Relaxed structures: amorphous Si50La39Zr11 oxynitride with 20% N

A learned potential made each cell by melting and quenching, and DFT then relaxed it at 0 K.

A cell of the glass, with its volume free (La14N12O49Si19Zr4), relaxed in r2SCAN+rVV10:
98
Lattice="11.1811 0 0 0 11.1811 0 0 0 11.1811" pbc="T T T"
Si 8.321 2.005 0.236
N 2.608 5.05 0.337
O 0.375 2.868 0.352
Si 4.391 10.172 0.491
O 2.802 10.585 0.458
O 8.146 3.529 0.698
O 0.16 0.148 0.835
O 5.114 0.474 0.898
Si 4.13 4.563 0.954
O 9.812 5.82 1.155
O 4.989 5.939 1.243
La 7.32 6.075 1.214
N 4.806 8.894 1.499
O 8.541 1.208 1.646
La 8.713 9.91 1.675
O 1.576 8.703 1.854
La 3.051 7.029 2.179
La 1.542 3.494 2.311
N 3.948 3.807 2.435
Si 5.535 0.568 2.501
Si 10.341 5.517 2.667
O 7.062 7.892 2.828
Si 5.851 9.014 2.833
Zr 8.089 2.869 2.948
N 0.837 5.715 2.921
N 6.658 10.535 2.923
La 1.395 10.784 2.957
N 6.092 2.014 3.09
O 9.914 3.947 3.077
O 10.328 9.402 3.086
O 4.073 0.096 3.222
O 6.677 4.429 3.262
Si 5.257 3.466 3.458
O 1.796 1.737 3.711
O 9.615 6.364 3.87
N 4.951 8.956 4.373
O 8.556 2.122 4.705
Si 10.194 9.423 4.724
Si 4.204 10.479 4.678
Zr 0.745 6.622 4.793
N 2.719 7.182 4.914
O 10.811 10.999 4.865
O 4.612 3.381 4.985
O 5.397 6.475 5.143
La 7.717 7.052 5.117
O 8.607 9.387 5.125
O 2.657 10.36 5.166
Si 4.302 7.665 5.332
La 7.312 0.305 5.435
N 0.08 8.429 5.53
O 4.958 0.317 5.667
La 2.801 1.866 5.773
O 0.232 2.141 5.971
La 9.801 3.836 6.034
O 0.761 5.174 6.195
Si 10.904 0.662 6.252
O 7.288 4.52 6.417
O 9.414 6.293 6.642
La 4.707 4.919 6.741
O 4.25 8.076 6.945
La 1.899 8.783 6.925
O 9.5 0.379 6.98
O 0.933 0.003 7.17
O 2.627 3.787 7.261
Si 1.272 4.617 7.689
O 7.246 7.276 7.738
O 8.411 2.568 7.83
O 6.714 0.32 7.942
Si 7.464 3.872 7.907
Si 8.634 6.485 8.026
O 3.101 0.913 8.25
O 11.121 3.783 8.168
Si 1.7 0.239 8.627
N 5.946 3.672 8.581
Zr 8.454 0.618 8.712
O 8.512 4.957 8.683
N 1.417 5.757 8.948
O 1.739 9.878 9.128
N 4.219 5.808 9.229
O 9.538 7.225 9.187
La 5.535 7.929 9.259
O 8.923 9.926 9.356
La 5.111 1.277 9.489
O 0.791 1.126 9.597
Si 5.467 4.78 9.778
Si 2.704 5.973 10.044
Si 9.24 8.539 10.13
O 4.898 10.036 10.11
La 10.687 4.803 10.236
O 6.603 5.869 10.222
O 7.266 1.331 10.406
O 9.645 1.619 10.455
O 2.577 7.574 10.619
Si 0.033 1.39 11
O 5.002 3.727 10.986
O 10.572 8.764 11.023
O 7.987 8.255 11.138
Zr 1.398 9.146 11.111

A cell of the glass, with its volume free (La15N13O49Si19Zr4), relaxed in r2SCAN+rVV10:
100
Lattice="11.238 0 0 0 11.238 0 0 0 11.238" pbc="T T T"
Si 2.412 4.63 0.108
O 6.658 5.748 0.091
O 6.494 9.323 0.059
O 10.887 10.214 0.414
O 7.935 3.392 0.664
La 2.149 9.55 0.897
O 3.134 0.678 1.135
La 10.417 5.94 1.078
O 9.36 1.021 1.334
Si 7.191 4.754 1.26
O 4.271 8.714 1.285
La 5.294 1.812 1.49
O 9.102 7.884 1.486
Si 5.826 9.276 1.546
O 0.544 1.938 1.735
O 2.676 4.667 1.702
O 0.694 7.753 1.716
La 4.739 6.468 1.751
O 5.881 4.11 2.065
N 5.865 10.827 2.202
Si 10.29 1.82 2.387
N 6.483 7.996 2.427
N 8.065 5.566 2.458
La 10.204 9.706 2.545
Si 8.004 7.28 2.587
Zr 2.097 1.208 2.722
O 10.001 3.424 2.761
O 1.486 10.516 2.938
Si 1.014 7.201 3.227
O 3.65 2.456 3.349
O 2.615 7.117 3.441
N 0.311 5.683 3.542
O 10.26 0.948 3.768
Si 6.137 11.128 3.809
Si 10.835 4.23 3.943
N 6.287 1.567 4.13
La 2.781 4.712 4.108
N 8.734 7.755 4.101
O 5.13 6.004 4.239
O 0.291 8.362 4.152
O 7.485 10.258 4.343
La 6.892 4.061 4.382
O 0.789 3.239 4.516
O 4.86 10.707 4.829
O 2.417 0.87 4.941
Si 7.783 8.761 4.981
O 9.675 4.547 5.076
La 2.167 9.575 5.119
Zr 4.419 1.563 5.234
Si 5.218 6.973 5.554
O 6.449 8.082 5.624
O 4.67 3.597 5.738
La 8.766 0.774 5.759
La 10.327 7.016 5.954
Zr 0.872 1.679 6.104
N 3.927 7.887 6.076
O 1.295 7.472 6.343
O 8.683 9.225 6.307
N 7.811 3.054 6.359
N 0.055 11.083 6.472
Si 9.271 3.812 6.569
N 2.902 5.321 6.741
O 5.661 5.818 6.737
O 10.419 2.67 6.84
Si 2.733 6.986 6.92
Si 4.425 4.688 6.953
O 7.127 0.164 7.055
O 4.494 1.171 7.209
La 5.303 9.916 7.186
O 9.64 5.069 7.525
O 2.851 10.123 7.466
O 1.805 2.28 7.664
Si 8.613 9.072 7.993
O 9.35 7.635 8.109
Si 11.158 10.625 8.079
La 6.52 1.913 8.384
O 4.737 4.024 8.416
O 0.616 9.183 8.444
O 2.764 7.59 8.49
O 9.569 10.331 8.515
Si 2.229 9.121 8.605
N 7.135 9.013 8.747
La 0.297 3.888 9.066
La 3.019 0.936 9.243
La 7.811 6.123 9.176
O 0.297 0.459 9.273
O 7.613 3.713 9.319
O 5.391 10.984 9.431
Si 4.13 3.789 9.933
O 2.666 9.866 9.959
Si 6.723 10.165 9.953
O 7.841 0.118 10.236
O 9.823 2.398 10.155
N 2.507 3.289 10.235
O 5.049 2.537 10.408
N 9.586 5.05 10.379
Si 8.749 3.602 10.474
Zr 9.849 0.338 10.647
O 3.954 5.213 10.785
O 1.083 5.405 10.883

A cell of the glass, with its volume free (La14N12O49Si18Zr5), relaxed in r2SCAN+rVV10:
98
Lattice="11.0473 0 0 0 11.0473 0 0 0 11.0473" pbc="T T T"
La 3.224 5.101 0.178
O 8.445 1.596 0.286
O 5.62 4.105 0.304
La 9.442 7.086 0.304
O 2.25 3.06 0.421
Zr 9.579 10.962 0.464
O 8.307 9.286 0.558
O 0.001 1.592 0.755
O 10.921 8.963 0.836
La 2.265 9.077 0.891
O 5.707 9.136 1.047
O 7.227 6.045 1.067
Si 1.62 1.772 1.202
O 2.581 0.469 1.45
Si 6.267 4.863 1.633
N 5.853 1.544 1.714
O 1.939 6.612 1.664
O 9.891 5.422 2.14
Zr 4.951 10.816 2.207
O 7.124 3.783 2.532
O 5.025 5.498 2.474
Si 10.628 9.085 2.465
O 10.054 10.619 2.547
La 9.771 2.993 2.559
O 3.778 9.012 2.635
O 1.183 2.407 2.733
N 9.477 7.989 2.992
O 1.1 9.07 3.037
Si 6.679 2.214 3.055
Si 1.852 6.291 3.236
O 8.152 1.601 3.389
O 2.292 4.704 3.415
La 5.859 7.857 3.365
Si 9.876 6.413 3.461
N 6.241 10.228 3.626
O 3.837 0.227 4.026
Si 1.454 3.372 4.044
O 0.414 6.479 4.002
O 2.812 7.106 4.265
Zr 2.67 9.293 4.346
La 8.57 10.317 4.438
O 5.842 2.424 4.458
N 10.986 3.82 4.548
La 4.503 4.408 4.704
N 8.978 5.754 4.792
O 1.669 0.086 5.051
Si 2.948 1.13 5.11
N 2.624 2.733 5.059
O 6.247 5.953 5.341
O 4.469 8.859 5.321
Zr 5.444 10.671 5.523
N 7.42 8.257 5.634
O 10.537 0.932 5.651
Si 10 4.595 5.677
Si 7.759 6.598 5.711
O 1.207 8.994 5.799
O 7.223 0.315 6.098
Si 0.42 10.505 6.113
O 9.102 3.262 6.23
O 10.005 9.741 6.31
O 3.888 0.796 6.419
O 3.453 5.659 6.532
La 1.384 6.847 6.501
Si 10.057 1.969 6.796
N 10.597 5.463 7.008
La 6.808 2.361 7.12
La 5.381 7.638 7.149
O 4.789 3.616 7.162
O 7.985 6.103 7.352
O 5.651 9.988 7.641
O 1.065 10.934 7.568
O 0.189 2.542 7.75
O 3.113 8.06 7.703
O 8.944 1.356 7.832
Si 3.974 4.846 7.843
La 8.521 9.69 8.057
Si 9.559 6.106 8.183
La 2.718 1.99 8.311
O 9.807 7.665 8.61
O 4.946 5.825 8.69
O 2.83 4.348 8.877
N 4.989 1.376 9.133
Si 5.258 10.754 9.063
Si 2.965 8.557 9.189
Si 0.751 10.654 9.167
O 7.359 3.086 9.344
O 1.458 9.17 9.464
O 4.002 9.773 9.609
N 10.197 10.699 9.633
La 9.837 2.79 9.659
N 9.369 5.239 9.655
La 6.958 5.407 9.719
O 6.939 7.98 9.811
O 1.688 0.712 9.871
N 6.647 10.687 10.072
O 3.09 7.419 10.336
Zr 6.398 1.825 10.696
Si 6.822 9.213 10.901

A cell of the glass, with its volume free (La16N12O50Si19Zr3), relaxed in r2SCAN+rVV10:
100
Lattice="11.1383 0 0 0 11.1383 0 0 0 11.1383" pbc="T T T"
O 4.309 10.302 0.037
O 10.874 1.026 0.13
N 4.344 4.203 0.346
O 2.089 5.722 0.274
Si 2.912 11.066 0.269
N 10.08 3.581 0.424
La 5.582 1.252 0.548
Si 9.48 5.161 0.522
O 10.548 8.778 0.502
O 7.845 5.257 0.677
Si 3.715 5.781 0.658
O 7.356 10.78 0.682
O 1.701 10.331 1.084
O 3.265 1.247 1.169
La 1.436 7.893 1.443
La 2.064 3.348 1.562
O 6.469 7.399 1.577
O 10.166 5.984 1.801
La 9.662 1.729 2.264
N 3.798 6.132 2.283
O 6.492 2.678 2.373
La 6.086 5.144 2.67
La 7.226 9.342 2.655
O 5.707 0.24 2.815
O 0.748 1.802 2.76
O 3.232 8.703 2.796
O 9.363 8.08 3.174
O 9.605 10.615 3.246
O 1.214 4.479 3.334
Si 9.636 6.444 3.296
O 0.697 9.156 3.421
La 2.338 10.988 3.399
Si 6.415 1.506 3.534
Si 3.501 7.261 3.51
O 8.195 5.735 3.612
Si 10.307 9.274 3.849
O 3.029 2.336 3.922
O 7.895 1.227 4.056
O 10.072 2.836 4.4
O 4.596 4.457 4.365
Si 1.109 5.616 4.55
O 4.845 7.481 4.53
N 10.654 6.185 4.587
N 2.333 6.767 4.622
Zr 0.899 2.743 4.73
O 5.561 2.042 4.846
Si 4.187 2.981 4.838
O 4.152 10.111 4.989
N 6.951 9.189 5.071
Si 5.353 8.892 5.208
O 1.15 0.781 5.271
La 9.608 0.649 5.543
O 10.166 9.373 5.483
O 1.436 4.555 5.813
La 8.749 4.937 5.766
O 3.826 3.075 6.427
La 3.722 5.642 6.407
N 6.49 4.957 6.641
Si 3.983 10.343 6.621
O 0.022 2.379 6.912
O 8.554 2.758 6.931
O 4.944 8.976 6.89
La 0.644 8.62 7.08
O 4.507 0.565 7.223
O 2.561 10.016 7.278
La 6.042 2.435 7.388
La 7.521 8.792 7.434
O 8.51 0.078 7.544
O 9.096 6.912 7.545
Si 9.941 3.024 7.749
O 2.272 7.006 7.811
La 2.072 1.416 7.967
N 10.219 4.601 8.118
Si 6.433 5.572 8.19
N 0.086 11.004 8.352
Si 9.651 0.296 8.659
Si 9.288 5.825 8.749
N 5.974 7.118 8.669
O 3.181 4.283 8.858
O 9.706 2.017 9.134
O 5.71 4.32 9.057
O 10.501 8.56 9.125
La 1.269 5.431 9.198
O 7.795 5.385 9.199
La 4.006 8.629 9.329
O 6.527 10.136 9.31
O 4.663 2.159 9.606
O 1.001 2.925 9.83
Si 4.377 3.761 9.834
O 2.231 0.208 9.963
O 9.109 10.721 10.01
O 1.821 8.617 10.247
N 9.966 6.253 10.323
Zr 0.444 10.179 10.319
Si 7.669 10 10.431
Si 10.758 2.453 10.515
Si 9.758 7.973 10.461
N 8.092 8.337 10.532
Zr 6.713 6.766 10.826
O 4.506 6.873 10.857

A cell of the glass, with its volume free (La15N13O51Si19Zr5), relaxed in r2SCAN+rVV10:
103
Lattice="11.2211 0 0 0 11.2211 0 0 0 11.2211" pbc="T T T"
Si 9.587 5.686 0.108
O 9.102 7.26 0.106
La 11.092 8.836 0.093
O 5.287 8.851 0.393
O 3.666 10.91 0.358
La 5.584 1.093 0.546
O 3.816 2.723 0.528
Si 7.313 3.665 0.508
La 6.309 6.759 0.553
O 8.314 4.907 0.784
O 2.791 8.399 0.902
O 9.004 0.067 0.957
Si 0.93 4.593 1.223
Si 4.039 9.537 1.204
O 10.657 5.299 1.332
La 2.051 1.157 1.423
O 0.62 10.602 1.606
O 6.47 3.37 1.875
O 2.002 5.547 2
O 0.95 3.246 2.147
La 4.025 4.255 2.23
N 11.096 8.163 2.288
Si 8.666 0.272 2.545
O 7.079 11.071 2.63
O 4.946 6.398 2.738
O 7.522 6.614 2.81
N 4.23 9.901 2.846
O 8.75 1.857 2.93
Si 0.035 9.739 2.877
O 4.081 1.951 3.048
La 2.349 7.591 3.224
La 9.783 6.526 3.462
N 9.885 10.658 3.487
Si 6.208 6.753 3.746
O 1.729 1.371 4.024
La 10.748 2.449 4.021
O 1.195 9.58 4.03
Zr 5.857 10.324 4.104
Si 3.126 2.208 4.334
La 7.263 3.267 4.303
N 6.085 8.27 4.446
O 3.058 3.831 4.5
O 9.419 4.348 4.574
O 6.267 5.55 4.926
O 9.562 8.344 4.876
O 0.762 6.724 5.105
Si 9.43 9.981 5.052
O 6.223 1.151 5.329
O 3.651 7.314 5.334
N 7.922 10.525 5.442
La 2.315 10.67 5.641
O 3.619 1.476 5.692
Si 4.957 8.22 5.718
O 8.729 2.04 5.804
O 4.629 9.831 5.931
Si 7.69 0.799 6.125
O 0.552 3.197 6.104
O 10.681 10.131 6.124
La 2.477 5.359 6.318
Zr 11.1 8.072 6.354
O 6.039 3.387 6.749
O 9.708 6.69 6.903
Zr 6.042 5.531 7.022
O 5.7 7.606 7.033
O 1.827 8.808 6.997
La 9.922 4.489 7.14
Zr 5.029 1.595 7.209
Si 1.243 2.539 7.401
O 1.36 0.897 7.476
O 2.693 3.161 7.664
N 7.194 0.982 7.781
O 4.312 5.321 7.803
O 7.673 4.926 8.071
O 1.033 5.451 8.192
O 3.685 0.126 8.259
O 7.763 9.534 8.428
O 0.111 2.839 8.588
O 0.038 8.249 8.615
Si 1.638 8.73 8.622
Si 2.205 0.391 8.849
La 8.636 7.44 8.832
Zr 7.006 3.033 8.925
Si 7.675 11.045 8.975
N 5.213 2.365 9.119
La 5.249 9.076 9.079
O 1.457 10.261 9.335
N 3.003 8.086 9.355
O 9.108 0.273 9.637
O 6.52 7.221 9.599
La 3.696 4.045 9.775
N 10.079 5.333 9.766
Si 0.56 5.548 9.761
O 1.938 1.599 9.941
O 6.463 11.009 10.07
Si 0.541 2.604 10.176
O 6.275 4.327 10.629
N 1.181 4.125 10.743
N 1.126 6.78 10.774
Si 2.754 7.259 10.821
N 7.921 2.324 10.88
Si 9.266 1.207 10.998
O 3.9 6.119 11.148
N 10.788 1.818 11.204

A cell of the glass, with its volume free (La14N12O49Si19Zr4), relaxed in r2SCAN+rVV10:
98
Lattice="11.1629 0 0 0 11.1629 0 0 0 11.1629" pbc="T T T"
O 0.62 6.632 0.04
O 0.721 1.097 0.324
La 5.375 10.705 0.557
O 2.962 9.902 0.723
La 9.909 2.625 0.779
Si 0.251 10.83 0.834
O 1.793 4.456 1.076
O 2.953 7.202 1.219
Si 0.703 5.592 1.347
O 7.81 5.693 1.31
Si 7.069 4.203 1.351
La 4.066 4.863 1.355
O 10.313 5.059 1.379
O 7.44 9.978 1.369
O 9.872 11.001 1.36
Zr 7.121 7.761 1.492
O 7.785 2.808 1.564
N 9.303 8.151 1.638
N 5.273 8.523 1.552
Si 8.936 9.77 2.008
O 3.68 2.73 2.133
Si 4.016 7.794 2.349
Si 2.652 10.207 2.314
O 1.027 10.431 2.265
O 3.631 0.293 2.613
O 6.022 4.478 2.572
O 0.713 6.404 2.767
Zr 9.672 6.521 2.924
O 10.436 2.583 3.034
O 4.28 6.445 3.214
N 3.185 8.961 3.349
Si 3.375 1.762 3.402
O 7.471 7.192 3.47
O 8.915 10.087 3.603
O 1.888 1.709 4.027
N 8.917 4.82 4.106
Si 10.134 3.597 4.265
La 10.633 0.411 4.38
Zr 6.959 5.332 4.368
O 10.043 7.506 4.647
N 4.503 1.677 4.777
La 2.355 6.087 4.828
O 3.738 4.16 4.882
O 0.317 4.359 4.858
Si 3.887 9.283 4.887
O 5.422 10.061 4.962
N 0.761 9.49 5.259
O 9.694 2.519 5.439
O 6.402 3.602 5.474
La 7.88 8.874 5.466
Si 4.834 3.185 5.588
O 3.861 7.899 5.702
Si 4.778 0.298 5.781
Si 11.049 8.192 5.792
N 3.279 10.548 5.901
N 7.264 6.406 6.092
La 1.678 2.799 6.182
O 8.932 11.027 6.306
O 0.754 0.61 6.441
O 0.725 6.912 6.378
Si 1.633 10.381 6.408
La 9.598 5.676 6.66
La 8.087 1.795 6.935
O 9.823 8.497 6.86
N 5.665 0.731 7.147
O 2.524 4.987 7.106
N 4.389 3.137 7.32
O 10.921 3.859 7.605
Si 6.51 6.311 7.631
N 4.851 6.092 7.829
O 1.65 9.732 7.901
Si 3.921 4.706 7.984
O 6.654 8.025 7.996
La 4.056 8.542 7.996
Si 5.157 1.889 8.304
La 10.345 10.36 8.316
O 1.402 2.091 8.561
N 7.463 5.316 8.628
O 10.32 6.544 8.66
O 9.891 1.613 8.753
Si 11.068 2.739 8.779
O 6.578 2.644 8.887
La 1.186 5.692 8.852
O 8.288 9.819 9.195
Si 7.035 8.848 9.396
O 3.36 4.428 9.531
O 2.581 7.611 9.451
O 4.384 1.399 9.653
Si 7.136 4.022 9.655
O 5.604 9.59 9.729
O 0.172 3.611 10.151
O 8.582 3.805 10.347
La 9.206 6.212 10.494
La 2.45 2.447 10.593
O 7.315 7.724 10.551
O 0.335 9.686 10.853
O 6.159 4.227 11.064
Zr 1.846 8.276 11.065
